Relaxed point defects in C5Be8Mg2 (I4/mmm)

Each is one defect in a periodic cell, named by the atoms that it adds and removes. Nearby atoms may have rearranged, and its site needn't be the most stable one. Unless it was free, the lattice is the bulk crystal's, which may come from another functional.

One interstitial C atom (Be64C41Mg16, charge +2), loosely relaxed in r2SCAN:
121
Lattice="6.2125 -6.2125 0 6.2125 6.2125 0 4.6594 1.5531 11.881" pbc="T T T"
C 6.212 -6.211 0.001
C 6.211 -3.11 0.001
Be 6.208 -4.665 1.1
Be 4.659 -3.105 1.09
Be 7.76 -3.105 1.082
Be 6.209 -1.551 1.081
Be 9.317 -1.554 1.079
Be 3.113 -1.55 1.073
Be 1.557 -0.001 1.072
Be 4.661 0.005 1.086
Be 7.762 0 1.059
Be 10.872 -0.008 1.099
Be 9.323 1.546 1.075
Be 3.109 1.556 1.082
Be 6.216 1.555 1.078
Be 4.661 3.107 1.07
Be 7.773 3.107 1.071
Be 6.217 4.659 1.089
C 7.756 -4.666 2.136
C 10.871 -1.56 2.141
C 4.661 -1.548 2.142
C 7.757 -1.547 2.13
C 7.778 1.548 2.128
C 10.871 1.549 2.146
C 4.661 1.556 2.134
C 7.778 4.664 2.132
Be 7.752 -3.109 3.219
Be 9.317 -1.563 3.239
Be 6.191 -1.543 3.214
Be 7.767 0 3.191
Be 9.342 1.549 3.214
Be 12.402 1.545 3.224
Be 3.105 1.56 3.238
Be 6.211 1.562 3.234
Be 4.658 3.106 3.204
Be 7.78 3.106 3.217
Be 6.212 4.648 3.241
Be 9.341 4.667 3.211
Be 7.765 6.211 3.198
Be 4.661 0.043 3.271
Be 10.87 -0.046 3.274
Be 10.873 3.107 3.253
C 6.203 -3.104 4.325
C 9.258 -3.11 4.275
C 3.111 0.016 4.327
C 6.21 0.021 4.324
C 9.325 -0.017 4.329
C 12.416 -0.021 4.33
C 6.268 3.103 4.273
C 9.332 3.111 4.324
Mg 7.706 -4.718 4.993
Mg 7.712 -1.496 4.993
Mg 7.82 1.507 4.994
Mg 7.815 4.707 4.999
Mg 10.869 -1.724 5.148
Mg 4.662 -1.519 5.06
Mg 10.873 1.528 5.061
Mg 4.659 1.721 5.146
Mg 8.905 -3.105 6.609
Mg 6.63 3.103 6.604
Mg 6.223 0.004 6.749
Mg 12.439 -0.009 6.747
Mg 9.375 3.104 6.748
Mg 12.365 3.106 6.747
Mg 9.307 -0.008 6.751
Mg 9.31 6.215 6.751
C 10.867 -3.101 6.909
C 10.876 -1.713 7.546
C 7.764 -1.54 7.549
C 10.873 1.502 7.531
C 13.98 1.54 7.547
C 4.665 1.718 7.544
C 7.769 4.674 7.549
C 10.872 4.711 7.531
C 7.767 1.536 7.55
Be 6.21 -1.54 8.623
Be 7.767 -0.001 8.625
Be 13.98 0 8.624
Be 9.324 1.537 8.623
Be 12.423 1.537 8.619
Be 9.323 4.673 8.625
Be 9.258 -4.634 8.69
Be 7.731 -3.108 8.657
Be 9.253 -1.579 8.69
Be 12.491 -1.577 8.689
Be 4.662 -0.006 8.708
Be 10.874 -0.005 8.701
Be 6.274 1.576 8.688
Be 7.803 3.104 8.658
Be 10.873 3.104 8.661
Be 10.874 -3.105 8.785
C 9.317 -3.106 9.734
C 6.209 0.018 9.712
C 9.325 -0.02 9.709
C 12.421 -0.019 9.709
C 6.217 3.107 9.735
C 9.326 3.107 9.704
C 12.42 3.105 9.705
C 9.325 6.231 9.71
Be 9.318 -1.555 10.826
Be 12.428 -1.556 10.824
Be 7.767 0 10.803
Be 10.871 -0.01 10.821
Be 13.979 0.001 10.805
Be 6.217 1.556 10.821
Be 9.325 1.552 10.802
Be 12.42 1.55 10.793
Be 15.531 1.554 10.827
Be 7.78 3.107 10.818
Be 10.872 3.106 10.807
Be 13.967 3.106 10.817
Be 9.326 4.661 10.797
Be 12.422 4.66 10.799
Be 10.873 6.221 10.826
Be 10.871 -3.107 10.873
C 7.765 -1.551 11.863
C 13.978 1.549 11.863
C 7.773 1.552 11.863
C 10.872 1.553 11.859
C 7.769 4.662 11.864
C 10.875 4.66 11.863

One interstitial C atom (Be64C41Mg16, charge -2), loosely relaxed in r2SCAN:
121
Lattice="6.2125 -6.2125 0 6.2125 6.2125 0 4.6594 1.5531 11.881" pbc="T T T"
C 6.211 -3.117 0.016
C 3.109 -0.015 0.018
C 6.211 -0.008 0.004
C 9.322 -0.016 0.009
C 9.315 3.095 0.005
Be 9.32 -1.564 1.048
Be 10.871 -0.014 1.044
Be 4.659 3.092 1.03
Be 7.77 3.09 1.05
Be 6.215 4.646 1.035
Be 6.215 -4.672 1.085
Be 4.657 -3.118 1.107
Be 7.765 -3.122 1.081
Be 3.108 -1.564 1.092
Be 6.213 -1.564 1.11
Be 1.557 -0.011 1.063
Be 4.658 -0.011 1.088
Be 7.766 -0.009 1.063
Be 3.104 1.535 1.067
Be 6.216 1.537 1.054
Be 9.317 1.54 1.066
C 7.765 -4.671 2.098
C 7.747 -1.567 2.117
C 10.874 -1.568 2.104
C 4.661 1.524 2.109
C 7.765 1.541 2.09
C 10.874 1.559 2.116
C 7.783 4.645 2.109
C 4.661 -1.567 2.161
Be 9.27 -1.567 3.146
Be 4.661 3.042 3.147
Be 6.262 4.645 3.14
Be 7.767 -3.136 3.22
Be 7.768 0.005 3.211
Be 10.874 0.039 3.153
Be 3.09 1.543 3.207
Be 6.229 1.544 3.199
Be 9.303 1.539 3.206
Be 12.443 1.539 3.216
Be 7.763 3.076 3.206
Be 7.763 6.216 3.213
Be 6.22 -1.566 3.269
Be 4.66 -0.005 3.265
Be 10.874 3.087 3.273
Be 9.312 4.646 3.26
C 9.287 -3.152 4.194
C 9.288 0.02 4.19
C 12.459 0.018 4.193
C 6.246 3.059 4.189
C 6.217 -3.124 4.33
C 3.103 -0.009 4.321
C 6.217 -0.006 4.322
C 9.318 3.088 4.323
Mg 10.875 -1.568 4.737
Mg 7.766 -4.675 5.096
Mg 4.66 -1.562 5.104
Mg 7.863 -1.561 5.086
Mg 10.871 1.442 5.088
Mg 7.766 1.542 5.09
Mg 4.662 1.636 5.083
Mg 7.67 4.641 5.079
C 10.871 -1.565 6.558
Mg 9.418 -3.027 6.763
Mg 9.413 -0.105 6.766
Mg 12.329 -0.105 6.758
Mg 6.234 0.001 6.764
Mg 9.299 3.075 6.765
Mg 12.444 3.078 6.763
Mg 6.116 3.187 6.762
Mg 9.303 6.215 6.761
C 13.98 1.54 7.547
C 10.871 4.645 7.524
C 7.787 -1.566 7.585
C 7.765 1.54 7.552
C 10.871 1.522 7.588
C 4.662 1.559 7.585
C 7.743 4.647 7.582
C 10.872 -1.566 8.042
Be 9.316 -4.661 8.618
Be 7.78 -3.124 8.629
Be 6.229 -1.567 8.622
Be 4.66 0 8.623
Be 7.779 -0.01 8.634
Be 13.967 -0.009 8.625
Be 9.314 1.527 8.629
Be 12.43 1.527 8.622
Be 6.218 1.552 8.625
Be 7.754 3.089 8.63
Be 10.872 3.077 8.629
Be 9.303 4.646 8.618
Be 10.873 -3.135 8.788
Be 9.308 -1.567 8.789
Be 12.44 -1.566 8.786
Be 10.874 0.002 8.791
C 6.212 -0.015 9.73
C 9.319 3.094 9.729
C 12.426 3.094 9.731
C 9.32 6.198 9.722
C 9.289 -3.151 9.809
C 9.289 0.018 9.813
C 12.456 0.019 9.809
C 6.243 3.062 9.812
Be 7.767 -0.001 10.814
Be 13.98 -0.001 10.794
Be 6.226 1.537 10.808
Be 9.308 1.538 10.818
Be 12.437 1.539 10.807
Be 15.52 1.537 10.798
Be 7.767 3.079 10.804
Be 10.871 3.09 10.778
Be 13.98 3.081 10.802
Be 9.317 4.647 10.772
Be 12.429 4.647 10.783
Be 10.871 6.2 10.768
Be 10.871 -3.134 10.851
Be 9.307 -1.564 10.864
Be 12.439 -1.565 10.854
Be 10.871 0 10.859
C 7.775 4.648 11.877
C 10.87 4.648 11.854
C 10.87 7.742 11.877

One interstitial C atom (Be64C41Mg16, charge -4), loosely relaxed in r2SCAN:
121
Lattice="6.2125 -6.2125 0 6.2125 6.2125 0 4.6594 1.5531 11.881" pbc="T T T"
Be 6.197 -4.667 1.097
Be 4.651 -3.105 1.087
Be 7.859 -3.092 1.132
Be 9.334 -1.656 1.143
Be 3.106 -1.546 1.089
Be 6.192 -1.539 1.096
Be 1.541 0.003 1.093
Be 4.673 -0.002 1.089
Be 7.753 -0.002 1.09
Be 10.891 0.005 1.096
Be 6.235 1.535 1.095
Be 9.321 1.546 1.093
Be 3.105 1.664 1.136
Be 4.583 3.095 1.135
Be 7.773 3.105 1.086
Be 6.234 4.675 1.098
C 7.585 -4.822 2.17
C 9.339 -3.097 2.16
C 4.628 -1.576 2.152
C 7.578 -1.389 2.166
C 11.067 -1.376 2.173
C 4.851 1.381 2.164
C 7.797 1.575 2.153
C 10.843 1.577 2.154
C 7.797 4.637 2.151
Be 7.865 -3.106 3.157
Be 9.325 -1.663 3.183
Be 6.195 -1.534 3.245
Be 6.23 1.529 3.245
Be 12.411 1.538 3.249
Be 9.32 1.557 3.248
Be 3.114 1.678 3.175
Be 4.587 3.114 3.161
Be 6.234 4.686 3.247
Be 9.318 4.656 3.245
Be 4.675 -0.005 3.256
Be 7.75 0.002 3.253
Be 10.893 0.008 3.261
Be 7.768 3.106 3.256
Be 10.868 3.107 3.256
Be 7.756 6.212 3.257
C 9.319 3.106 4.339
C 6.179 -3.104 4.379
C 3.107 -0.029 4.371
C 6.216 -0.002 4.409
C 9.318 0.026 4.371
C 12.432 0.002 4.413
C 6.244 3.107 4.377
C 9.309 -3.109 4.618
Mg 7.783 -4.635 5.073
Mg 7.781 -1.578 5.073
Mg 10.855 -1.572 5.075
Mg 4.657 -1.549 5.095
Mg 7.766 1.55 5.093
Mg 4.641 1.572 5.075
Mg 10.871 1.551 5.096
Mg 7.769 4.662 5.094
Mg 9.313 -3.104 6.83
Mg 6.212 -0.001 6.765
Mg 9.318 -0.016 6.754
Mg 12.427 0.001 6.765
Mg 6.214 3.102 6.768
Mg 9.318 3.104 6.773
Mg 12.432 3.105 6.767
Mg 9.319 6.227 6.76
C 7.767 1.548 7.546
C 10.87 1.552 7.533
C 10.872 4.659 7.547
C 7.754 -1.545 7.574
C 10.877 -1.548 7.562
C 4.666 1.549 7.551
C 13.969 1.545 7.57
C 7.767 4.661 7.553
Be 9.32 -4.666 8.635
Be 7.756 -3.109 8.648
Be 10.876 -3.115 8.639
Be 6.211 -1.551 8.631
Be 12.421 -1.552 8.622
Be 9.319 -1.548 8.638
Be 4.664 0.008 8.632
Be 7.762 -0.003 8.639
Be 10.87 0 8.627
Be 13.974 -0.002 8.635
Be 6.208 1.549 8.626
Be 9.323 1.548 8.618
Be 12.422 1.547 8.625
Be 7.765 3.106 8.626
Be 10.875 3.099 8.626
Be 9.322 4.661 8.618
C 9.315 -3.106 9.718
C 6.214 -0.002 9.72
C 9.317 -0.001 9.714
C 12.406 0.014 9.701
C 6.197 3.088 9.697
C 9.336 3.088 9.692
C 12.424 3.106 9.718
C 9.337 6.224 9.7
Be 10.874 -3.103 10.798
Be 9.318 -1.553 10.809
Be 12.438 -1.554 10.774
Be 7.763 0 10.799
Be 10.875 -0.006 10.795
Be 13.977 -0.009 10.778
Be 12.424 1.55 10.801
Be 6.21 1.554 10.801
Be 9.321 1.553 10.798
Be 15.533 1.551 10.807
Be 7.765 3.111 10.77
Be 10.87 3.109 10.793
Be 13.976 3.104 10.804
Be 9.304 4.658 10.777
Be 12.425 4.66 10.806
Be 10.87 6.209 10.798
C 7.761 4.653 11.61
C 4.661 1.556 11.836
C 10.873 1.552 11.831
C 7.766 -1.554 11.866
C 10.845 -1.553 11.856
C 7.767 1.536 11.858
C 13.981 1.568 11.862
C 10.897 4.659 11.856

One interstitial C atom (Be64C41Mg16, charge +1, atomic moments summing to 0.6 μB), loosely relaxed in r2SCAN:
121
Lattice="6.2125 -6.2125 0 6.2125 6.2125 0 4.6594 1.5531 11.881" pbc="T T T"
C 6.21 -3.109 -0.001
Be 6.209 -4.666 1.093
Be 4.658 -3.107 1.083
Be 7.76 -3.106 1.074
Be 9.317 -1.554 1.078
Be 3.113 -1.548 1.071
Be 6.208 -1.549 1.077
Be 1.557 0 1.064
Be 4.66 0.006 1.084
Be 7.765 -0.001 1.056
Be 10.871 -0.008 1.092
Be 9.323 1.546 1.073
Be 3.108 1.555 1.081
Be 6.216 1.555 1.077
Be 4.661 3.107 1.068
Be 7.774 3.106 1.066
Be 6.217 4.66 1.085
C 7.755 -4.667 2.134
C 10.873 -1.558 2.14
C 4.66 -1.549 2.143
C 7.755 -1.547 2.13
C 7.779 1.546 2.128
C 10.871 1.547 2.146
C 4.661 1.557 2.137
C 7.78 4.665 2.13
Be 7.756 -3.107 3.218
Be 9.318 -1.566 3.237
Be 6.19 -1.546 3.212
Be 7.766 0 3.192
Be 9.341 1.546 3.211
Be 12.403 1.545 3.219
Be 3.106 1.565 3.239
Be 6.212 1.565 3.236
Be 4.66 3.107 3.207
Be 7.776 3.106 3.214
Be 6.213 4.647 3.24
Be 9.341 4.666 3.211
Be 7.767 6.212 3.197
Be 4.66 0.047 3.274
Be 10.872 -0.048 3.278
Be 10.872 3.106 3.253
C 6.202 -3.107 4.322
C 9.26 -3.107 4.268
C 3.112 0.018 4.326
C 6.208 0.018 4.324
C 9.323 -0.02 4.326
C 12.421 -0.02 4.328
C 6.272 3.105 4.268
C 9.329 3.105 4.321
Mg 7.713 -4.712 5.006
Mg 7.712 -1.502 5.003
Mg 7.818 1.5 5.002
Mg 7.82 4.709 5.005
Mg 4.659 -1.522 5.067
Mg 10.871 1.521 5.069
Mg 10.87 -1.733 5.17
Mg 4.659 1.731 5.17
Mg 8.912 -3.107 6.619
Mg 6.618 3.105 6.621
Mg 6.219 0.012 6.76
Mg 9.314 -0.012 6.759
Mg 12.43 -0.012 6.758
Mg 9.377 3.108 6.761
Mg 12.368 3.108 6.76
Mg 9.315 6.225 6.76
C 10.872 -3.104 6.911
C 7.753 -1.543 7.546
C 7.781 1.543 7.547
C 10.872 1.512 7.534
C 13.964 1.543 7.546
C 7.779 4.67 7.545
C 10.872 4.703 7.535
C 10.873 -1.644 7.587
C 4.662 1.645 7.587
Be 6.208 -1.539 8.62
Be 7.767 -0.001 8.627
Be 13.979 -0.001 8.628
Be 9.326 1.537 8.621
Be 12.419 1.537 8.618
Be 9.325 4.674 8.621
Be 9.279 -4.644 8.66
Be 7.734 -3.108 8.66
Be 9.277 -1.57 8.66
Be 12.467 -1.569 8.66
Be 4.661 0.016 8.696
Be 10.873 -0.02 8.693
Be 6.254 1.568 8.659
Be 7.799 3.105 8.66
Be 10.873 3.106 8.663
Be 10.873 -3.107 8.766
C 9.316 -3.107 9.734
C 6.214 0.011 9.72
C 9.321 -0.011 9.719
C 12.425 -0.011 9.72
C 6.218 3.106 9.735
C 9.326 3.107 9.714
C 12.42 3.106 9.714
C 9.32 6.222 9.72
Be 9.317 -1.554 10.815
Be 12.429 -1.554 10.814
Be 7.768 0 10.798
Be 10.87 -0.005 10.813
Be 13.98 0 10.8
Be 6.218 1.553 10.81
Be 9.322 1.553 10.801
Be 12.424 1.551 10.793
Be 15.53 1.551 10.817
Be 7.772 3.106 10.81
Be 10.872 3.106 10.802
Be 13.975 3.105 10.808
Be 9.322 4.661 10.797
Be 12.426 4.661 10.798
Be 10.873 6.217 10.816
Be 10.871 -3.108 10.855
C 7.767 -1.553 11.869
C 13.979 1.549 11.868
C 4.658 1.552 11.879
C 7.771 1.555 11.868
C 10.871 1.554 11.864
C 7.767 4.66 11.871
C 10.875 4.661 11.868

One interstitial C atom (Be64C41Mg16, charge -1, atomic moments summing to 0.6 μB), loosely relaxed in r2SCAN:
121
Lattice="6.2125 -6.2125 0 6.2125 6.2125 0 4.6594 1.5531 11.881" pbc="T T T"
C 6.213 -3.118 0.016
C 3.108 -0.014 0.021
C 6.212 -0.01 0
C 9.316 3.094 0
Be 10.873 -0.015 1.047
Be 4.658 3.092 1.036
Be 7.768 3.09 1.049
Be 6.215 4.647 1.041
Be 6.214 -4.671 1.092
Be 4.658 -3.119 1.104
Be 7.765 -3.12 1.088
Be 3.108 -1.564 1.091
Be 6.214 -1.564 1.107
Be 9.32 -1.566 1.051
Be 1.558 -0.012 1.072
Be 4.658 -0.012 1.087
Be 7.766 -0.009 1.059
Be 3.105 1.535 1.076
Be 6.215 1.539 1.053
Be 9.318 1.54 1.063
C 7.763 -4.671 2.121
C 7.751 -1.568 2.125
C 10.873 -1.568 2.117
C 4.658 1.527 2.117
C 7.767 1.541 2.09
C 10.875 1.554 2.123
C 7.78 4.646 2.119
C 4.662 -1.567 2.16
Be 7.764 -3.132 3.234
Be 9.27 -1.558 3.16
Be 7.765 0.006 3.208
Be 10.865 0.037 3.166
Be 3.094 1.541 3.221
Be 6.23 1.541 3.195
Be 9.302 1.543 3.202
Be 12.437 1.539 3.231
Be 4.668 3.044 3.161
Be 7.768 3.075 3.205
Be 6.26 4.636 3.155
Be 7.765 6.21 3.227
Be 6.216 -1.563 3.262
Be 4.66 -0.009 3.259
Be 10.875 3.091 3.265
Be 9.317 4.645 3.253
C 9.297 -3.14 4.24
C 9.286 0.024 4.207
C 12.447 0.003 4.24
C 6.248 3.055 4.205
C 6.216 -3.123 4.336
C 3.102 -0.009 4.329
C 6.216 -0.004 4.321
C 9.322 3.089 4.322
Mg 10.872 -1.569 4.757
Mg 7.764 -4.675 5.087
Mg 4.661 -1.559 5.098
Mg 7.832 -1.548 5.076
Mg 7.768 1.544 5.07
Mg 10.861 1.469 5.077
Mg 4.672 1.606 5.072
Mg 7.7 4.627 5.072
C 10.87 -1.564 6.607
Mg 9.378 -3.063 6.749
Mg 12.369 -0.067 6.748
Mg 6.148 3.163 6.749
Mg 9.38 -0.078 6.752
Mg 6.229 -0.007 6.765
Mg 9.299 3.079 6.766
Mg 12.436 3.085 6.761
Mg 9.313 6.206 6.76
C 7.763 1.538 7.548
C 13.982 1.541 7.533
C 10.87 4.643 7.52
C 7.794 -1.563 7.573
C 10.865 1.515 7.573
C 4.669 1.567 7.571
C 7.738 4.644 7.569
C 10.874 -1.565 8.02
Be 9.319 -4.662 8.615
Be 7.779 -3.123 8.625
Be 6.225 -1.567 8.619
Be 4.661 -0.003 8.622
Be 7.771 -0.004 8.636
Be 13.969 -0.009 8.622
Be 6.225 1.543 8.628
Be 9.306 1.535 8.629
Be 12.428 1.529 8.616
Be 7.762 3.081 8.631
Be 10.871 3.08 8.627
Be 9.306 4.645 8.617
Be 10.905 -3.157 8.782
Be 12.464 -1.598 8.78
Be 9.284 -1.536 8.782
Be 10.842 0.025 8.785
C 6.212 -0.015 9.725
C 9.319 3.094 9.725
C 12.428 3.09 9.721
C 9.318 6.202 9.714
C 9.305 -3.136 9.781
C 9.286 0.02 9.807
C 12.442 0.003 9.781
C 6.246 3.06 9.807
Be 7.764 -0.001 10.816
Be 13.98 -0.005 10.79
Be 6.227 1.536 10.814
Be 9.308 1.54 10.821
Be 12.434 1.538 10.801
Be 15.524 1.539 10.794
Be 7.769 3.079 10.81
Be 10.87 3.091 10.777
Be 13.98 3.084 10.796
Be 9.318 4.646 10.774
Be 12.428 4.646 10.782
Be 10.872 6.2 10.771
Be 10.874 -3.13 10.852
Be 9.311 -1.564 10.861
Be 12.436 -1.567 10.855
Be 10.87 -0.004 10.857
C 13.982 1.536 11.878
C 7.773 4.649 11.877
C 10.87 4.649 11.853
C 10.871 7.745 11.878

One interstitial C atom (Be64C41Mg16, charge -3, atomic moments summing to 0.6 μB), loosely relaxed in r2SCAN:
121
Lattice="6.2125 -6.2125 0 6.2125 6.2125 0 4.6594 1.5531 11.881" pbc="T T T"
Be 6.178 -4.677 1.088
Be 4.642 -3.108 1.085
Be 7.761 -3.085 1.091
Be 9.282 -1.706 1.135
Be 3.105 -1.538 1.086
Be 6.162 -1.52 1.092
Be 1.566 0.026 1.078
Be 4.658 0.018 1.085
Be 7.76 -0.014 1.083
Be 10.861 -0.027 1.083
Be 6.255 1.525 1.094
Be 9.322 1.537 1.088
Be 3.124 1.717 1.132
Be 4.646 3.088 1.1
Be 7.783 3.106 1.085
Be 6.249 4.674 1.092
C 7.566 -1.419 2.149
C 7.626 -4.741 2.153
C 9.351 -3.086 2.196
C 4.621 -1.569 2.151
C 11.034 -1.456 2.169
C 4.861 1.409 2.163
C 7.805 1.565 2.153
C 10.852 1.554 2.153
C 7.793 4.659 2.152
Be 7.796 -3.082 3.213
Be 9.315 -1.695 3.226
Be 6.184 -1.526 3.245
Be 6.248 1.514 3.247
Be 9.323 1.548 3.242
Be 3.142 1.718 3.215
Be 4.675 3.09 3.221
Be 9.32 4.663 3.241
Be 4.666 0.009 3.256
Be 7.766 -0.017 3.253
Be 10.875 -0.012 3.261
Be 12.41 1.542 3.251
Be 7.776 3.105 3.256
Be 10.867 3.106 3.256
Be 6.246 4.686 3.252
Be 7.784 6.234 3.257
C 9.323 3.104 4.341
C 6.187 -3.106 4.36
C 3.11 -0.018 4.365
C 6.217 -0.001 4.403
C 9.325 0.013 4.362
C 12.435 0.001 4.383
C 6.247 3.108 4.364
C 9.308 -3.107 4.658
Mg 7.789 -4.642 5.094
Mg 7.776 -1.564 5.102
Mg 10.855 -1.57 5.099
Mg 4.659 -1.549 5.094
Mg 7.773 1.544 5.091
Mg 10.872 1.549 5.093
Mg 4.645 1.565 5.104
Mg 7.777 4.666 5.092
Mg 9.318 -3.106 6.841
Mg 6.218 -0.006 6.771
Mg 9.318 -0.012 6.766
Mg 12.428 0.007 6.765
Mg 6.213 3.102 6.77
Mg 9.319 3.104 6.771
Mg 12.431 3.104 6.772
Mg 9.316 6.224 6.767
C 4.67 1.542 7.546
C 7.768 1.551 7.538
C 10.869 1.555 7.528
C 7.764 4.66 7.543
C 10.872 4.657 7.538
C 7.757 -1.548 7.569
C 10.879 -1.544 7.555
C 13.967 1.546 7.565
Be 9.32 -4.668 8.632
Be 7.757 -3.109 8.649
Be 10.877 -3.116 8.634
Be 6.212 -1.552 8.629
Be 12.419 -1.551 8.613
Be 9.319 -1.548 8.638
Be 4.665 0.004 8.631
Be 7.762 -0.003 8.636
Be 10.871 0.003 8.626
Be 13.973 -0.001 8.631
Be 6.208 1.548 8.623
Be 12.42 1.548 8.624
Be 9.321 1.55 8.618
Be 7.765 3.106 8.622
Be 10.875 3.101 8.625
Be 9.321 4.66 8.611
C 9.316 -3.106 9.718
C 6.213 -0.004 9.72
C 9.315 0 9.715
C 12.406 0.013 9.699
C 6.194 3.087 9.694
C 9.331 3.093 9.691
C 12.422 3.108 9.719
C 9.335 6.223 9.699
Be 10.872 -3.106 10.794
Be 9.318 -1.554 10.808
Be 12.437 -1.555 10.752
Be 7.763 -0.001 10.798
Be 10.874 -0.001 10.792
Be 13.975 -0.007 10.777
Be 12.422 1.55 10.798
Be 6.211 1.551 10.796
Be 9.316 1.556 10.796
Be 15.529 1.551 10.802
Be 7.759 3.11 10.77
Be 10.865 3.107 10.791
Be 13.975 3.104 10.802
Be 9.298 4.66 10.761
Be 12.423 4.659 10.807
Be 10.869 6.209 10.795
C 7.753 4.655 11.618
C 4.658 1.553 11.85
C 10.869 1.555 11.834
C 7.765 -1.554 11.869
C 10.845 -1.555 11.861
C 7.764 1.543 11.859
C 13.979 1.562 11.862
C 10.892 4.66 11.864

One interstitial Mg atom (Be64C40Mg17, charge +2), loosely relaxed in r2SCAN:
121
Lattice="6.2125 -6.2125 0 6.2125 6.2125 0 4.6594 1.5531 11.881" pbc="T T T"
C 3.108 3.106 0.001
C 9.32 3.106 0.004
Be 7.607 -3.104 0.958
Be 9.326 -1.382 0.97
Be 3.109 1.384 0.972
Be 4.823 3.103 0.963
Be 6.19 -4.678 1.076
Be 4.651 -3.106 1.075
Be 3.107 -1.564 1.083
Be 6.189 -1.532 1.077
Be 1.531 -0.027 1.071
Be 4.683 -0.029 1.072
Be 7.745 0.027 1.071
Be 10.897 0.032 1.069
Be 6.24 1.531 1.077
Be 9.319 1.565 1.082
Be 7.774 3.107 1.077
Be 6.237 4.681 1.076
C 7.772 -4.656 2.152
Mg 9.32 -3.104 2.196
C 4.662 -1.552 2.156
C 7.772 -1.556 2.151
C 10.868 -1.553 2.151
C 4.657 1.555 2.152
C 7.765 1.551 2.155
C 10.874 1.553 2.155
C 7.764 4.662 2.155
Be 6.192 -1.532 3.256
Be 4.684 -0.025 3.265
Be 7.743 0.025 3.264
Be 10.897 0.027 3.264
Be 6.234 1.53 3.259
Be 12.404 1.533 3.256
Be 9.318 1.565 3.252
Be 7.775 3.107 3.257
Be 10.862 3.106 3.259
Be 9.318 4.648 3.253
Be 6.233 4.682 3.259
Be 7.742 6.188 3.265
Be 7.599 -3.106 3.384
Be 9.319 -1.373 3.368
Be 3.106 1.375 3.371
Be 4.825 3.105 3.39
C 6.214 -0.005 4.341
C 12.424 0.004 4.342
C 9.317 3.106 4.332
C 6.185 -3.106 4.367
C 9.324 -3.108 4.352
C 3.107 -0.031 4.369
C 9.32 0.03 4.369
C 6.241 3.105 4.366
Mg 4.65 -1.565 5.129
Mg 7.773 1.561 5.126
Mg 10.861 1.567 5.127
Mg 7.772 4.65 5.125
Mg 7.741 -4.685 5.153
Mg 7.744 -1.527 5.151
Mg 10.9 -1.522 5.157
Mg 4.692 1.517 5.159
Mg 9.317 -3.106 6.78
Mg 6.213 0.003 6.804
Mg 9.318 0.009 6.802
Mg 12.421 -0.002 6.795
Mg 6.22 3.104 6.787
Mg 9.329 3.102 6.801
Mg 12.413 3.107 6.8
Mg 9.325 6.205 6.792
C 7.762 -1.551 7.533
C 10.872 -1.553 7.528
C 4.661 1.554 7.53
C 7.769 1.556 7.536
C 10.873 1.55 7.538
C 13.975 1.55 7.526
C 7.77 4.657 7.529
C 10.873 4.66 7.537
Be 9.318 -4.658 8.612
Be 7.767 -3.108 8.626
Be 10.871 -3.106 8.62
Be 6.211 -1.555 8.63
Be 9.319 -1.555 8.621
Be 12.427 -1.555 8.601
Be 4.661 0 8.625
Be 7.768 0.002 8.634
Be 10.871 -0.002 8.627
Be 13.981 -0.001 8.61
Be 6.214 1.554 8.619
Be 9.321 1.553 8.623
Be 12.425 1.553 8.621
Be 7.769 3.105 8.614
Be 10.873 3.105 8.626
Be 9.322 4.657 8.608
C 9.32 -3.108 9.717
C 6.212 0.002 9.721
C 9.32 -0.001 9.722
C 12.427 -0.002 9.715
C 6.214 3.107 9.715
C 9.32 3.106 9.72
C 12.425 3.105 9.721
C 9.319 6.213 9.715
Be 12.424 -1.554 10.741
Be 13.978 0.003 10.741
Be 7.767 3.102 10.743
Be 9.323 4.66 10.744
Be 10.868 -3.111 10.774
Be 9.316 -1.554 10.791
Be 7.766 -0.004 10.792
Be 10.869 0.003 10.777
Be 6.21 1.549 10.782
Be 9.324 1.548 10.783
Be 12.423 1.557 10.781
Be 15.536 1.558 10.778
Be 10.876 3.101 10.779
Be 13.979 3.109 10.788
Be 12.431 4.659 10.794
Be 10.876 6.217 10.777
C 10.849 -1.553 11.862
C 7.767 1.528 11.862
C 4.66 1.554 11.876
C 10.873 1.552 11.877
C 13.98 1.579 11.86
C 10.897 4.659 11.863
